Relaxed surfaces of TiCoNi2 (Cmcm)

Miller indices refer to the conventional cell with roughly a = 5.1 Å, b = 8.8 Å, c = 8.3 Å. A slab's termination, or an adsorbate's site, needn't be the most stable one. Unless it was free, the lattice is the bulk crystal's, which may come from another functional.

A (001) slab (8 Co, 16 Ni and 8 Ti atoms, net moment 7.9 μB), relaxed in RPBE with the first 16 atoms held:
32
Lattice="5.0874 0 0 -2.5437 4.5131 0 0 0 29.3661" pbc="T T F"
Co 2.544 0.008 6.129
Ni -1.263 2.282 6.117
Ni 1.263 2.282 6.117
Ti 2.544 4.507 6.217
Ti 0 3.062 8.132
Ni 1.311 0.811 8.209
Ni 3.777 0.811 8.209
Co 2.544 2.99 8.181
Ti 0 0 10.29
Co 2.544 0 10.29
Ni -1.272 2.257 10.29
Ni 1.272 2.257 10.29
Ti 2.544 1.437 12.385
Co 0 1.518 12.385
Ni -1.227 3.69 12.385
Ni 1.227 3.69 12.385
Ti 0 0 14.478
Co 2.544 0 14.482
Ni -1.271 2.257 14.481
Ni 1.271 2.257 14.481
Ni 1.318 0.824 16.572
Ni 3.77 0.824 16.572
Co 2.544 2.992 16.57
Ti 0 3.078 16.573
Ti 2.544 4.502 18.635
Co 2.544 0.021 18.703
Ni 1.275 2.251 18.679
Ni 3.812 2.251 18.679
Co 0 1.466 20.706
Ti 2.544 1.46 20.734
Ni -1.28 3.749 20.716
Ni 1.28 3.749 20.716

A (001) slab with O added as an adsorbate (24 Co, 48 Ni, 1 O and 24 Ti atoms, net moment 24.2 μB), relaxed in RPBE with the first 48 atoms held:
97
Lattice="-7.6311 4.5131 0 -7.6311 -4.5131 0 0 0 29.3661" pbc="T T F"
Ni -11.455 -2.232 6.117
Ni -8.894 -2.232 6.117
Ni -6.368 -2.232 6.117
Ni -3.807 -2.232 6.117
Co -12.718 0.008 6.129
Co -7.631 0.008 6.129
Co -2.544 0.008 6.129
Ni -8.911 2.282 6.117
Ni -6.351 2.282 6.117
Ti -10.175 -0.006 6.217
Ti -5.087 -0.006 6.217
Ti -7.631 4.507 6.217
Ti -12.718 -1.451 8.132
Ti -7.631 -1.451 8.132
Ti -2.544 -1.451 8.132
Ni -8.942 -3.702 8.209
Ni -6.32 -3.702 8.209
Co -10.175 -1.523 8.181
Co -5.087 -1.523 8.181
Ni -11.485 0.811 8.209
Ni -8.864 0.811 8.209
Ni -6.398 0.811 8.209
Ni -3.777 0.811 8.209
Co -7.631 2.99 8.181
Ni -8.903 -2.257 10.29
Ni -6.359 -2.257 10.29
Ni -3.816 -2.257 10.29
Co -12.718 0 10.29
Ti -10.175 0 10.29
Co -7.631 0 10.29
Ti -5.087 0 10.29
Co -2.544 0 10.29
Ti 0 0 10.29
Ni -8.903 2.257 10.29
Ni -6.359 2.257 10.29
Ni -3.816 2.257 10.29
Co -7.631 -2.995 12.385
Ni -11.492 -0.823 12.385
Ni -8.858 -0.823 12.385
Ni -6.404 -0.823 12.385
Ni -3.771 -0.823 12.385
Ti -12.718 1.437 12.385
Ti -7.631 1.437 12.385
Ti -2.544 1.437 12.385
Co -10.175 1.518 12.385
Co -5.087 1.518 12.385
Ni -8.948 3.69 12.385
Ni -6.314 3.69 12.385
Ni -11.447 -2.256 14.479
Ni -8.902 -2.256 14.482
Ni -6.36 -2.255 14.48
Ni -3.814 -2.256 14.481
Co -12.719 -0.001 14.481
Ti -10.175 0 14.478
Co -7.632 -0.001 14.484
Ti -5.087 0 14.476
Co -2.541 -0.003 14.483
Ti -0.002 -0.001 14.477
Ni -8.904 2.255 14.483
Ni -6.36 2.257 14.481
Ni -8.95 -3.681 16.58
Ni -6.313 -3.692 16.567
Co -10.174 -1.519 16.572
Co -5.085 -1.526 16.568
Ti -12.722 -1.439 16.57
Ti -7.63 -1.437 16.574
Ti -2.543 -1.438 16.577
Ni -11.493 0.822 16.574
Ni -8.861 0.821 16.582
Ni -6.409 0.823 16.572
Ni -3.768 0.824 16.564
Co -7.636 2.989 16.573
Ti -10.188 -0.011 18.629
Ti -5.081 -0.02 18.613
Ti -7.636 4.504 18.622
Ni -6.353 -2.266 18.666
Ni -8.912 -2.227 18.709
Co -12.727 0.022 18.694
Co -7.628 0.018 18.71
Co -2.544 0.025 18.692
Ni -11.44 2.234 18.691
Ni -8.899 2.24 18.702
Ni -3.811 2.245 18.661
Ni -6.354 2.253 18.673
Co -7.627 -3.045 20.689
Ni -11.503 -0.813 20.678
Ni -6.315 -0.774 20.683
Ni -3.808 -0.785 20.695
Ni -1.255 -0.736 20.691
Co -5.06 1.449 20.698
Ti -2.554 1.44 20.731
Ti -12.726 1.456 20.738
Ni -6.374 3.752 20.713
Ni -8.912 -0.815 20.785
Co -10.218 1.466 20.766
Ti -7.61 1.467 20.867
O -8.934 0.734 21.957

A (001) slab with O added as an adsorbate (24 Co, 48 Ni, 1 O and 24 Ti atoms, net moment 24.4 μB), relaxed in RPBE with the first 48 atoms held:
97
Lattice="-7.6311 4.5131 0 -7.6311 -4.5131 0 0 0 29.3661" pbc="T T F"
Ni -11.439 -0.764 6.146
Ni -8.91 -0.764 6.146
Ni -6.352 -0.764 6.146
Ni -3.823 -0.764 6.146
Ti -12.718 1.461 6.128
Ti -7.631 1.461 6.128
Ti -2.544 1.461 6.128
Ni -8.896 3.749 6.146
Ni -6.367 3.749 6.146
Co -7.631 -3.047 6.156
Co -10.175 1.466 6.156
Co -5.087 1.466 6.156
Ni -8.906 -2.262 8.184
Ni -6.356 -2.262 8.184
Co -12.718 0.021 8.16
Ti -10.175 -0.011 8.227
Co -7.631 0.021 8.16
Ti -5.087 -0.011 8.227
Co -2.544 0.021 8.16
Ni -11.45 2.251 8.184
Ni -8.9 2.251 8.184
Ni -6.362 2.251 8.184
Ni -3.812 2.251 8.184
Ti -7.631 4.503 8.227
Ni -8.948 -3.69 10.29
Ni -6.314 -3.69 10.29
Co -10.175 -1.518 10.29
Co -5.087 -1.518 10.29
Ti -12.718 -1.437 10.29
Ti -7.631 -1.437 10.29
Ti -2.544 -1.437 10.29
Ni -11.492 0.823 10.29
Ni -8.858 0.823 10.29
Ni -6.404 0.823 10.29
Ni -3.771 0.823 10.29
Co -7.631 2.995 10.29
Ni -8.903 -2.257 12.385
Ni -6.359 -2.257 12.385
Ni -3.816 -2.257 12.385
Co -12.718 0 12.385
Ti -10.175 0 12.385
Co -7.631 0 12.385
Ti -5.087 0 12.385
Co -2.544 0 12.385
Ti 0 0 12.385
Ni -8.903 2.257 12.385
Ni -6.359 2.257 12.385
Ni -3.816 2.257 12.385
Co -7.628 -2.995 14.482
Ni -11.491 -0.822 14.477
Ni -8.855 -0.822 14.478
Ni -6.403 -0.825 14.478
Ni -3.768 -0.824 14.477
Ti -12.716 1.437 14.484
Ti -7.627 1.437 14.486
Ti -2.54 1.438 14.482
Co -10.172 1.521 14.48
Co -5.086 1.52 14.48
Ni -8.944 3.691 14.479
Ni -6.313 3.69 14.482
Ti -10.173 0.007 16.547
Ti -5.088 0.008 16.546
Ti -7.628 -4.508 16.565
Ni -6.355 -2.257 16.579
Ni -3.813 -2.254 16.577
Ni -11.443 -2.249 16.572
Ni -8.898 -2.249 16.575
Co -12.716 0 16.581
Co -7.621 0.003 16.577
Co -2.54 0.001 16.569
Ni -8.897 2.263 16.576
Ni -6.355 2.263 16.587
Ni -8.944 -3.698 18.645
Ni -8.859 0.815 18.641
Ni -3.776 0.807 18.631
Ni -6.329 -3.711 18.675
Co -10.162 -1.518 18.668
Co -5.085 -1.518 18.671
Ti -2.547 -1.456 18.714
Ti -12.703 -1.446 18.711
Ti -7.621 -1.446 18.714
Ni -11.496 0.804 18.668
Ni -6.391 0.842 18.683
Co -7.632 3.008 18.692
Ti -10.145 -0.005 20.631
Ti -5.069 -0.024 20.632
Ni -11.376 -2.277 20.702
Ni -3.807 -2.251 20.727
Ni -8.874 -2.225 20.739
Ni -6.365 -2.199 20.719
Co -7.618 0.018 20.719
Co -2.55 0.001 20.721
Ni -8.934 2.274 20.717
Co -12.674 0.004 20.781
Ti -0.006 -0.003 20.793
Ni -6.336 2.236 20.809
O -13.973 -0.696 21.952

A (001) slab with O added as an adsorbate (24 Co, 48 Ni, 1 O and 24 Ti atoms, net moment 23.7 μB), relaxed in RPBE with the first 48 atoms held:
97
Lattice="-7.6311 4.5131 0 -7.6311 -4.5131 0 0 0 29.3661" pbc="T T F"
Ni -11.455 -2.232 6.117
Ni -8.894 -2.232 6.117
Ni -6.368 -2.232 6.117
Ni -3.807 -2.232 6.117
Co -12.718 0.008 6.129
Co -7.631 0.008 6.129
Co -2.544 0.008 6.129
Ni -8.911 2.282 6.117
Ni -6.351 2.282 6.117
Ti -10.175 -0.006 6.217
Ti -5.087 -0.006 6.217
Ti -7.631 4.507 6.217
Ti -12.718 -1.451 8.132
Ti -7.631 -1.451 8.132
Ti -2.544 -1.451 8.132
Ni -8.942 -3.702 8.209
Ni -6.32 -3.702 8.209
Co -10.175 -1.523 8.181
Co -5.087 -1.523 8.181
Ni -11.485 0.811 8.209
Ni -8.864 0.811 8.209
Ni -6.398 0.811 8.209
Ni -3.777 0.811 8.209
Co -7.631 2.99 8.181
Ni -8.903 -2.257 10.29
Ni -6.359 -2.257 10.29
Ni -3.816 -2.257 10.29
Co -12.718 0 10.29
Ti -10.175 0 10.29
Co -7.631 0 10.29
Ti -5.087 0 10.29
Co -2.544 0 10.29
Ti 0 0 10.29
Ni -8.903 2.257 10.29
Ni -6.359 2.257 10.29
Ni -3.816 2.257 10.29
Co -7.631 -2.995 12.385
Ni -11.492 -0.823 12.385
Ni -8.858 -0.823 12.385
Ni -6.404 -0.823 12.385
Ni -3.771 -0.823 12.385
Ti -12.718 1.437 12.385
Ti -7.631 1.437 12.385
Ti -2.544 1.437 12.385
Co -10.175 1.518 12.385
Co -5.087 1.518 12.385
Ni -8.948 3.69 12.385
Ni -6.314 3.69 12.385
Ni -8.901 -2.257 14.48
Ni -6.359 -2.255 14.482
Ni -3.813 -2.255 14.482
Co -12.718 0 14.482
Ti -10.174 0 14.476
Co -7.631 -0.001 14.483
Ti -5.087 0 14.477
Co -2.544 -0.002 14.485
Ti -0.001 0 14.478
Ni -8.904 2.258 14.483
Ni -6.36 2.257 14.481
Ni -3.817 2.257 14.48
Ni -8.951 -3.688 16.575
Ni -6.312 -3.688 16.572
Co -10.174 -1.521 16.566
Co -5.085 -1.524 16.574
Ti -12.722 -1.433 16.568
Ti -7.628 -1.436 16.57
Ti -2.54 -1.435 16.585
Ni -11.492 0.822 16.571
Ni -8.854 0.824 16.574
Ni -6.402 0.822 16.574
Ni -3.77 0.823 16.572
Co -7.632 2.988 16.576
Ti -10.173 -0.004 18.618
Ti -5.076 -0.02 18.632
Ti -7.631 4.506 18.622
Ni -8.907 -2.259 18.671
Ni -6.353 -2.26 18.685
Co -12.716 0.012 18.698
Co -7.626 0.023 18.701
Co -2.562 0.021 18.72
Ni -11.446 2.246 18.678
Ni -8.908 2.236 18.703
Ni -6.366 2.248 18.676
Ni -3.811 2.254 18.664
Co -7.648 -3.04 20.705
Ni -11.432 -0.813 20.677
Ni -8.905 -0.756 20.687
Ni -6.38 -0.737 20.696
Ti -2.529 1.45 20.729
Co -5.07 1.46 20.676
Ni -6.352 3.743 20.712
Ni -8.839 3.777 20.69
Ni -3.766 -0.759 20.803
Ti -12.765 1.45 20.848
Co -10.114 1.484 20.789
Ti -7.62 1.481 20.752
O -11.452 2.166 21.943

A (001) slab with O2H added as an adsorbate (24 Co, 1 H, 48 Ni, 2 O and 24 Ti atoms, net moment 24.8 μB), relaxed in RPBE with the first 48 atoms held:
99
Lattice="-7.6311 4.5131 0 -7.6311 -4.5131 0 0 0 29.3661" pbc="T T F"
Ni -11.455 -2.232 6.117
Ni -8.894 -2.232 6.117
Ni -6.368 -2.232 6.117
Ni -3.807 -2.232 6.117
Co -12.718 0.008 6.129
Co -7.631 0.008 6.129
Co -2.544 0.008 6.129
Ni -8.911 2.282 6.117
Ni -6.351 2.282 6.117
Ti -10.175 -0.006 6.217
Ti -5.087 -0.006 6.217
Ti -7.631 4.507 6.217
Ti -12.718 -1.451 8.132
Ti -7.631 -1.451 8.132
Ti -2.544 -1.451 8.132
Ni -8.942 -3.702 8.209
Ni -6.32 -3.702 8.209
Co -10.175 -1.523 8.181
Co -5.087 -1.523 8.181
Ni -11.485 0.811 8.209
Ni -8.864 0.811 8.209
Ni -6.398 0.811 8.209
Ni -3.777 0.811 8.209
Co -7.631 2.99 8.181
Ni -8.903 -2.257 10.29
Ni -6.359 -2.257 10.29
Ni -3.816 -2.257 10.29
Co -12.718 0 10.29
Ti -10.175 0 10.29
Co -7.631 0 10.29
Ti -5.087 0 10.29
Co -2.544 0 10.29
Ti 0 0 10.29
Ni -8.903 2.257 10.29
Ni -6.359 2.257 10.29
Ni -3.816 2.257 10.29
Co -7.631 -2.995 12.385
Ni -11.492 -0.823 12.385
Ni -8.858 -0.823 12.385
Ni -6.404 -0.823 12.385
Ni -3.771 -0.823 12.385
Ti -12.718 1.437 12.385
Ti -7.631 1.437 12.385
Ti -2.544 1.437 12.385
Co -10.175 1.518 12.385
Co -5.087 1.518 12.385
Ni -8.948 3.69 12.385
Ni -6.314 3.69 12.385
Ni -8.9 -2.256 14.481
Ni -6.359 -2.256 14.483
Ni -3.816 -2.256 14.483
Co -12.719 0 14.485
Ti -10.175 0 14.476
Co -7.63 -0.003 14.483
Ti -5.087 0 14.476
Co -2.544 -0.003 14.483
Ti 0 0 14.476
Ni -8.906 2.257 14.481
Ni -6.358 2.258 14.48
Ni -3.817 2.258 14.48
Ni -8.952 -3.693 16.568
Ni -6.314 -3.688 16.579
Co -10.171 -1.525 16.564
Co -5.088 -1.528 16.579
Ti -12.719 -1.424 16.583
Ti -7.621 -1.442 16.582
Ti -2.554 -1.442 16.581
Ni -11.492 0.826 16.578
Ni -8.854 0.82 16.568
Ni -6.405 0.825 16.568
Ni -3.77 0.825 16.568
Co -7.635 2.988 16.564
Ti -10.169 -0.018 18.611
Ti -5.088 -0.014 18.608
Ti -7.637 4.495 18.611
Ni -8.903 -2.268 18.673
Ni -6.344 -2.278 18.712
Co -12.719 0.015 18.713
Co -7.629 0.023 18.703
Co -2.546 0.023 18.703
Ni -11.462 2.236 18.711
Ni -8.904 2.245 18.673
Ni -6.366 2.248 18.675
Ni -3.81 2.248 18.675
Co -7.644 -3.048 20.681
Ni -11.442 -0.761 20.694
Ni -8.908 -0.77 20.696
Ni -6.352 -0.748 20.694
Ni -3.825 -0.748 20.694
Co -10.162 1.466 20.681
Ti -7.629 1.462 20.74
Co -5.088 1.463 20.686
Ti -2.547 1.463 20.741
Ni -8.899 3.744 20.696
Ni -6.365 3.752 20.694
Ti -12.72 1.498 21.103
O -5.096 -2.77 22.904
H -5.131 -0.996 23.528
O -5.123 -1.859 24.001

A (001) slab (24 Co, 48 Ni and 24 Ti atoms, net moment 24.4 μB), relaxed in RPBE with the first 48 atoms held:
96
Lattice="-7.6311 4.5131 0 -7.6311 -4.5131 0 0 0 29.3661" pbc="T T F"
Ni -11.455 -2.232 6.117
Ni -8.894 -2.232 6.117
Ni -6.368 -2.232 6.117
Ni -3.807 -2.232 6.117
Co -12.718 0.008 6.129
Co -7.631 0.008 6.129
Co -2.544 0.008 6.129
Ni -8.911 2.282 6.117
Ni -6.351 2.282 6.117
Ti -10.175 -0.006 6.217
Ti -5.087 -0.006 6.217
Ti -7.631 4.507 6.217
Ti -12.718 -1.451 8.132
Ti -7.631 -1.451 8.132
Ti -2.544 -1.451 8.132
Ni -8.942 -3.702 8.209
Ni -6.32 -3.702 8.209
Co -10.175 -1.523 8.181
Co -5.087 -1.523 8.181
Ni -11.485 0.811 8.209
Ni -8.864 0.811 8.209
Ni -6.398 0.811 8.209
Ni -3.777 0.811 8.209
Co -7.631 2.99 8.181
Ni -8.903 -2.257 10.29
Ni -6.359 -2.257 10.29
Ni -3.816 -2.257 10.29
Co -12.718 0 10.29
Ti -10.175 0 10.29
Co -7.631 0 10.29
Ti -5.087 0 10.29
Co -2.544 0 10.29
Ti 0 0 10.29
Ni -8.903 2.257 10.29
Ni -6.359 2.257 10.29
Ni -3.816 2.257 10.29
Co -7.631 -2.995 12.385
Ni -11.492 -0.823 12.385
Ni -8.858 -0.823 12.385
Ni -6.404 -0.823 12.385
Ni -3.771 -0.823 12.385
Ti -12.718 1.437 12.385
Ti -7.631 1.437 12.385
Ti -2.544 1.437 12.385
Co -10.175 1.518 12.385
Co -5.087 1.518 12.385
Ni -8.948 3.69 12.385
Ni -6.314 3.69 12.385
Ni -8.902 -2.257 14.481
Ni -6.36 -2.256 14.481
Ni -3.815 -2.256 14.481
Co -12.718 -0.001 14.483
Ti -10.175 0 14.478
Co -7.631 -0.001 14.483
Ti -5.087 0 14.478
Co -2.544 -0.001 14.483
Ti 0 0 14.478
Ni -8.903 2.257 14.481
Ni -6.359 2.257 14.481
Ni -3.816 2.257 14.481
Ni -8.949 -3.69 16.574
Ni -6.314 -3.69 16.574
Co -10.175 -1.522 16.57
Co -5.087 -1.523 16.57
Ti -12.718 -1.435 16.571
Ti -7.631 -1.435 16.571
Ti -2.544 -1.435 16.571
Ni -11.492 0.823 16.574
Ni -8.857 0.823 16.574
Ni -6.405 0.823 16.574
Ni -3.77 0.823 16.574
Co -7.631 2.991 16.57
Ti -10.174 -0.012 18.638
Ti -5.087 -0.012 18.638
Ti -7.631 4.501 18.638
Ni -8.906 -2.262 18.678
Ni -6.356 -2.262 18.679
Co -12.718 0.021 18.706
Co -7.631 0.021 18.705
Co -2.544 0.021 18.705
Ni -11.45 2.251 18.679
Ni -8.9 2.251 18.678
Ni -6.362 2.251 18.678
Ni -3.812 2.251 18.678
Co -7.63 -3.047 20.707
Ni -11.439 -0.764 20.717
Ni -8.91 -0.765 20.717
Ni -6.351 -0.764 20.717
Ni -3.823 -0.764 20.717
Ti -12.718 1.461 20.734
Co -10.175 1.467 20.707
Ti -7.631 1.461 20.731
Co -5.087 1.467 20.706
Ti -2.544 1.461 20.731
Ni -8.895 3.749 20.717
Ni -6.367 3.749 20.717
